Relaxed point defects in YScS3 (Pnma)

Each is one defect in a periodic cell, named by the atoms that it adds and removes. Nearby atoms may have rearranged, and its site needn't be the most stable one. Unless it was free, the lattice is the bulk crystal's, which may come from another functional.

Sc in place of one S atom (S35Sc13Y12, charge +2, atomic moments summing to 0.8 μB), relaxed in r2SCAN+rVV10:
60
Lattice="6.9995 0 -6.3522 0 -9.4717 0 -6.9995 0 -12.7045" pbc="T T T"
S -2.182 -4.152 -16.957
S -0.303 -7.316 -16.763
Sc -0.017 -4.882 -15.846
Sc -0.324 -0.411 -15.667
Y -2.846 -7.169 -15.614
S 2.166 -5.79 -14.768
S 0.408 -2.589 -14.791
S -1.322 -5.587 -13.808
S -1.367 -8.921 -13.684
S -3.146 -2.409 -13.597
Y -6.319 -7.036 -13.06
Y 0.675 -7.296 -12.885
Sc -3.471 -4.741 -12.731
Sc 3.466 -4.738 -12.658
Sc -3.581 -0.106 -12.686
Y -0.719 -2.27 -12.316
S -3.797 -7.116 -11.771
S 3.188 -7.096 -11.819
S 1.253 -0.503 -11.665
S -5.717 -4.165 -11.564
S 1.341 -3.909 -11.571
S -5.698 -0.714 -11.322
S -2.146 -4.103 -10.626
S -2.361 -0.575 -10.5
S -0.071 -6.984 -10.38
Sc -4.971 -8.121 -9.821
Y -4.194 -2.501 -9.778
Y 2.825 -2.205 -9.791
Sc -0.015 -9.366 -9.524
Sc 0.17 -4.589 -9.476
Y 4.209 -7.12 -9.283
Y -2.379 -6.636 -9.287
S 0.344 -2.24 -8.637
S 2.223 -8.818 -8.439
S 2.256 -5.407 -8.379
S -1.341 -8.593 -7.531
S 5.71 -5.371 -7.451
S 5.713 -8.821 -7.438
S -1.178 -5.15 -7.353
S 3.838 -2.396 -7.266
S -3.199 -2.347 -7.299
Y 0.721 -7.033 -6.564
Sc -3.479 -9.426 -6.447
Sc 3.454 -0.039 -6.378
Sc 3.512 -4.767 -6.319
Y 6.265 -2.456 -6.101
Y -0.716 -2.437 -6.122
S 3.186 -7.148 -5.423
S 1.294 -4.119 -5.234
S 1.27 -0.724 -5.232
S -2.197 -0.615 -4.393
S -2.254 -4.043 -4.263
S 4.686 -0.767 -4.291
S -0.315 -7.102 -4.047
Y 2.745 -2.491 -3.424
Sc -0.045 -4.725 -3.19
Sc -0.021 -0.025 -3.185
S 0.328 -2.378 -2.228
S 2.222 -5.379 -2.081
S 2.159 -8.808 -1.996

Sc in place of one S atom (S35Sc13Y12, charge +4, atomic moments summing to 0.5 μB), loosely relaxed in r2SCAN+rVV10:
60
Lattice="6.9995 0 -6.3522 0 -9.4717 0 -6.9995 0 -12.7045" pbc="T T T"
S -2.192 -0.5 -17.051
S -2.366 -4.26 -16.852
S -0.23 -7.02 -16.683
Y -2.827 -7.091 -15.881
Sc -0.04 -9.388 -15.792
Sc -0.05 -4.618 -15.782
S 0.321 -2.242 -14.895
S 2.206 -8.869 -14.727
S 2.23 -5.349 -14.739
S -2.799 -2.111 -14.062
S -4.438 -5.927 -13.953
S -1.472 -8.38 -13.748
S -1.007 -5.14 -13.626
Sc -4.336 -3.679 -13.112
Y 0.872 -7.068 -12.985
Y -6.427 -7.456 -12.862
Sc -3.521 -0.096 -12.853
Sc 3.484 -4.709 -12.625
Sc 3.488 -0.123 -12.619
Y -0.7 -2.554 -12.377
Sc -2.49 -6.394 -12.256
S 3.3 -7.152 -11.878
S 1.233 -0.694 -11.619
S -5.708 -0.453 -11.581
S 1.329 -4.139 -11.491
S -5.945 -3.808 -11.408
S -2.612 -4.2 -10.949
S -2.266 -0.755 -10.767
S -0.662 -7.096 -10.543
Y 2.737 -2.361 -9.716
Y -4.231 -2.289 -9.653
Sc -0.103 -0.078 -9.598
Sc -0.007 -4.796 -9.497
Y 4.193 -7.183 -9.291
Y -2.794 -7.14 -8.795
S 0.189 -2.43 -8.712
S 2.14 -8.882 -8.533
S 2.146 -5.489 -8.424
S 5.68 -9.063 -7.542
S -1.284 -8.912 -7.439
S 5.724 -5.609 -7.422
S -1.263 -5.348 -7.39
S 3.778 -2.459 -7.174
S -3.157 -2.417 -7.225
Y 0.655 -7.171 -6.592
Sc 3.404 -0.046 -6.475
Sc 3.514 -4.834 -6.37
Y -0.697 -2.523 -6.13
Y 6.226 -2.135 -6.103
S 3.135 -7.197 -5.586
S 1.21 -0.708 -5.37
S 1.296 -4.191 -5.141
S -2.181 -0.787 -4.259
S -2.215 -4.108 -4.177
S -0.28 -7.167 -4.025
Y 2.831 -2.25 -3.747
Sc 0.03 -0.055 -3.255
Sc -0.095 -4.812 -3.137
S 2.199 -8.902 -2.201
S 0.752 -2.65 -2.008

Sc in place of one S atom (S35Sc13Y12, charge -2, atomic moments summing to 0.7 μB), loosely relaxed in r2SCAN+rVV10:
60
Lattice="6.9995 0 -6.3522 0 -9.4717 0 -6.9995 0 -12.7045" pbc="T T T"
S -2.161 -4.07 -16.997
S -2.318 -0.686 -16.93
S -0.288 -7.338 -16.787
Sc -0.007 -4.937 -15.86
Y -2.8 -7.354 -15.608
Sc -0.162 -0.384 -15.632
S 2.171 -5.788 -14.791
S 0.372 -2.671 -14.773
S -1.361 -5.688 -13.861
S -1.36 -9.001 -13.643
S -3.173 -2.426 -13.597
Y -6.257 -7.019 -12.999
Y 0.705 -7.328 -12.941
Sc -3.45 -4.798 -12.729
Sc 3.438 -4.751 -12.705
Sc -3.607 -0.092 -12.643
Y -0.755 -2.207 -12.345
S 3.204 -7.106 -11.831
S -3.784 -7.116 -11.73
S 1.27 -0.512 -11.665
S -5.748 -4.194 -11.614
S 1.333 -3.878 -11.571
S -5.708 -0.744 -11.37
S -2.144 -4.074 -10.647
S -0.058 -6.989 -10.417
S -2.397 -0.542 -10.437
Y -4.26 -2.487 -9.765
Y 2.816 -2.182 -9.846
Sc -4.915 -8.244 -9.745
Sc -0.022 -9.359 -9.556
Sc 0.112 -4.6 -9.503
Y 4.203 -7.103 -9.323
Y -2.384 -6.655 -9.299
S 0.373 -2.235 -8.607
S 2.246 -8.811 -8.432
S 2.257 -5.398 -8.378
S -1.274 -8.586 -7.523
S 5.694 -5.443 -7.471
S 5.719 -8.813 -7.431
S -1.174 -5.155 -7.344
S -3.178 -2.382 -7.313
S 3.867 -2.38 -7.304
Sc -3.563 -9.409 -6.709
Y 0.745 -7.033 -6.62
Sc 3.532 -4.742 -6.331
Sc 3.482 -0.034 -6.344
Y -0.763 -2.445 -6.108
Y 6.277 -2.349 -6.025
S 3.174 -7.122 -5.402
S 1.301 -4.095 -5.235
S 1.281 -0.74 -5.218
S -2.209 -0.594 -4.461
S -2.256 -4.065 -4.244
S -0.314 -7.11 -4.092
Y 2.755 -2.473 -3.401
Sc -0.02 -4.747 -3.172
Sc -0.07 -0.042 -3.201
S 0.309 -2.39 -2.218
S 2.248 -5.403 -2.124
S 2.114 -8.827 -1.987
